Relaxed crystal structures

InGaN2 (P3m1), relaxed in r2SCAN:
{"group": "P3m1", "cell": {"a": 3.358, "c": 27.54}, "sites": [["Ga", "1b", "1/3", "2/3", 0], ["N", "1b", "1/3", "2/3", 0.0707], ["Ga", "1c", "2/3", "1/3", 0.0919], ["N", "1c", "2/3", "1/3", 0.1626], ["Ga", "1b", "1/3", "2/3", 0.1839], ["N", "1b", "1/3", "2/3", 0.2546], ["Ga", "1c", "2/3", "1/3", 0.2759], ["N", "1c", "2/3", "1/3", 0.3466], ["Ga", "1b", "1/3", "2/3", 0.3678], ["N", "1b", "1/3", "2/3", 0.4377], ["In", "1c", "2/3", "1/3", 0.4672], ["N", "1c", "2/3", "1/3", 0.5453], ["In", "1b", "1/3", "2/3", 0.5753], ["N", "1b", "1/3", "2/3", 0.6533], ["In", "1c", "2/3", "1/3", 0.6833], ["N", "1c", "2/3", "1/3", 0.7614], ["In", "1b", "1/3", "2/3", 0.7914], ["N", "1b", "1/3", "2/3", 0.8695], ["In", "1c", "2/3", "1/3", 0.8995], ["N", "1c", "2/3", "1/3", 0.9787]]}
